Relaxed structures: Pm-3m HoTl(110) on Pnma SrTa2O6(001)

4 cells of HoTl(110) on 1 of SrTa2O6(001), with [001] along [010]; the film is strained by +4.3% and +2.1% in the plane and −2.8% along its normal. The learned potential PET-MAD placed the film on the substrate, for up to three pairs of terminations. DFT then relaxed up to 6 Å on each side of the interface, with the rest of the substrate held and the rest of the film rigid, and the same atoms of each slab alone.

The interface (20 Ho, 84 O, 14 Sr, 28 Ta and 20 Tl atoms), relaxed in r2SCAN+rVV10:
166
Lattice="7.6219 0 0 0 11.0044 0 0 0 44.8" pbc="T T F"
O 3.934 0.218 6.618
O 7.494 0.217 6.619
O 1.905 9.257 6.93
O 3.982 3.354 7.067
O 7.449 3.351 7.065
O 5.716 9.223 7.455
Ta 0.06 9.558 7.588
Ta 3.753 9.558 7.588
Ta 3.825 1.732 7.846
Ta 7.607 1.731 7.845
Sr 1.907 5.902 7.772
O 1.904 1.527 7.953
Sr 5.717 4.84 8.053
O 5.715 1.452 8.415
O 0.263 7.701 8.408
O 3.546 7.703 8.408
O 0.224 10.488 9.13
O 3.588 10.488 9.131
O 0.261 5.182 9.316
O 3.55 5.183 9.316
O 0.241 2.304 9.812
O 3.566 2.304 9.813
O 5.716 6.854 9.762
Ta 3.864 7.095 10.298
Ta 7.575 7.096 10.298
O 5.717 3.938 10.412
Sr 5.716 10.75 10.382
O 1.906 7.097 10.587
Sr 1.905 0.522 10.7
Ta 0.034 3.92 10.774
Ta 3.782 3.919 10.773
O 1.906 4.041 11.344
O 4.197 8.655 11.334
O 7.237 8.655 11.333
O 4.046 5.788 11.761
O 7.387 5.788 11.761
O 4.075 0.266 12.134
O 7.357 0.266 12.134
O 4.194 3.161 12.576
O 7.239 3.161 12.576
O 1.905 9.575 12.569
Sr 1.905 5.937 13.144
Ta 0.03 9.436 13.146
Ta 3.781 9.436 13.146
O 1.905 1.617 13.175
O 5.716 9.388 13.541
Ta 3.841 1.568 13.57
Ta 7.592 1.568 13.57
Sr 5.716 5.067 13.572
O 5.716 1.429 14.147
O 0.383 7.843 14.139
O 3.428 7.843 14.139
O 0.264 10.739 14.582
O 3.547 10.739 14.582
O 0.264 5.237 14.938
O 3.547 5.237 14.938
O 0.383 2.341 15.381
O 3.428 2.341 15.381
O 5.716 6.931 15.373
Ta 3.841 7.07 15.95
Ta 7.592 7.07 15.95
Sr 5.716 10.569 15.948
O 5.716 3.886 15.979
O 1.905 7.119 16.345
Sr 1.905 0.435 16.376
Ta 0.03 3.934 16.374
Ta 3.781 3.934 16.374
O 4.194 8.664 16.944
O 7.239 8.664 16.944
O 1.905 4.073 16.951
O 4.075 5.768 17.386
O 7.357 5.768 17.386
O 4.075 0.266 17.742
O 7.357 0.266 17.742
O 4.194 3.161 18.185
O 7.239 3.161 18.185
O 1.905 9.575 18.177
O 1.905 1.617 18.784
Sr 1.905 5.937 18.752
Ta 0.03 9.436 18.754
Ta 3.781 9.436 18.754
O 5.716 9.388 19.149
Ta 3.841 1.568 19.178
Ta 7.592 1.568 19.178
Sr 5.716 5.067 19.181
O 0.383 7.843 19.748
O 3.428 7.843 19.748
O 5.716 1.429 19.756
O 0.264 10.739 20.19
O 3.547 10.739 20.19
O 0.274 5.234 20.568
O 3.538 5.234 20.568
O 0.372 2.347 20.982
O 3.44 2.347 20.982
O 5.717 6.87 20.993
Ta 3.831 7.001 21.517
Ta 7.602 7.001 21.517
Sr 5.717 10.716 21.588
O 5.717 3.93 21.693
Sr 1.906 0.52 21.933
O 1.906 7.145 21.977
Ta 0.035 3.887 22.073
Ta 3.777 3.886 22.073
O 4.248 8.672 22.449
O 7.186 8.672 22.449
O 1.906 4.076 22.608
O 4.04 5.774 23.048
O 7.394 5.775 23.048
O 4.004 0.364 23.501
O 7.429 0.365 23.502
O 1.906 9.668 23.602
O 4.129 3.037 23.781
O 7.306 3.037 23.782
Ta 0.032 9.45 24.165
Ta 3.78 9.45 24.165
Sr 1.906 6.144 24.396
Sr 5.717 4.927 24.608
O 5.717 9.44 24.725
Ta 0.035 1.618 25.129
Ta 3.778 1.617 25.13
O 1.907 2.194 25.326
O 0.562 8.082 25.342
O 3.25 8.082 25.341
O 5.718 1.489 25.614
O 0.327 10.603 25.848
O 3.486 10.603 25.848
Ho 5.718 10.45 26.738
Ho 1.906 9.169 26.769
Ho 1.909 3.494 27.272
Ho 5.718 3.042 27.459
Tl 3.924 5.877 27.573
Tl 7.514 5.872 27.573
Tl 0.257 1.126 28.191
Tl 3.558 1.125 28.192
Tl 3.845 8.998 29.823
Tl 7.593 8.998 29.824
Ho 1.908 6.415 30.044
Tl 0.027 3.635 30.207
Tl 3.789 3.636 30.207
Ho 5.72 6.328 30.162
Ho 5.719 0.68 30.314
Ho 1.907 0.719 30.536
Tl 0.002 0.765 32.809
Tl 3.813 0.765 32.809
Ho 1.908 3.516 32.809
Ho 5.719 3.516 32.809
Tl 0.002 6.267 32.809
Tl 3.813 6.267 32.809
Ho 1.908 9.018 32.809
Ho 5.719 9.018 32.809
Ho 1.907 0.769 35.408
Ho 5.718 0.769 35.408
Tl 3.81 3.523 35.392
Tl 7.621 3.523 35.392
Ho 1.907 6.271 35.408
Ho 5.718 6.271 35.408
Tl 3.81 9.025 35.392
Tl 7.621 9.025 35.392
Ho 1.901 3.523 37.986
Ho 5.712 3.523 37.986
Ho 1.901 9.025 37.986
Ho 5.712 9.025 37.986
Tl 3.807 0.772 38.14
Tl 7.618 0.772 38.14
Tl 3.807 6.274 38.14
Tl 7.618 6.274 38.14

The strained slab of Pm-3m HoTl(110) alone (20 Ho and 20 Tl atoms), relaxed in r2SCAN+rVV10:
40
Lattice="7.6219 0 0 0 11.0044 0 0 0 24" pbc="T T F"
Tl 0.025 1.409 6.709
Tl 3.8 1.41 6.711
Tl 3.842 6.912 6.712
Tl 7.618 6.91 6.706
Ho 5.728 4.036 6.809
Ho 1.911 4.061 6.804
Ho 1.917 9.538 6.81
Ho 5.732 9.56 6.804
Ho 1.908 0.956 9.433
Ho 5.718 0.953 9.438
Tl 0.009 3.693 9.401
Tl 3.82 3.694 9.4
Ho 1.907 6.456 9.438
Ho 5.721 6.455 9.433
Tl 0.008 9.197 9.402
Tl 3.82 9.193 9.401
Tl 0.006 0.922 12.002
Tl 3.817 0.922 12.002
Ho 1.911 3.674 12.002
Ho 5.722 3.674 12.002
Tl 0.006 6.425 12.002
Tl 3.817 6.425 12.002
Ho 1.911 9.176 12.002
Ho 5.722 9.176 12.002
Ho 1.911 0.927 14.602
Ho 5.722 0.927 14.602
Tl 0.002 3.68 14.585
Tl 3.813 3.68 14.585
Ho 1.911 6.429 14.602
Ho 5.722 6.429 14.602
Tl 0.002 9.183 14.585
Tl 3.813 9.183 14.585
Ho 1.904 3.681 17.179
Ho 5.715 3.681 17.179
Ho 1.904 9.183 17.179
Ho 5.715 9.183 17.179
Tl 0 0.93 17.334
Tl 3.811 0.93 17.334
Tl 0 6.432 17.334
Tl 3.811 6.432 17.334
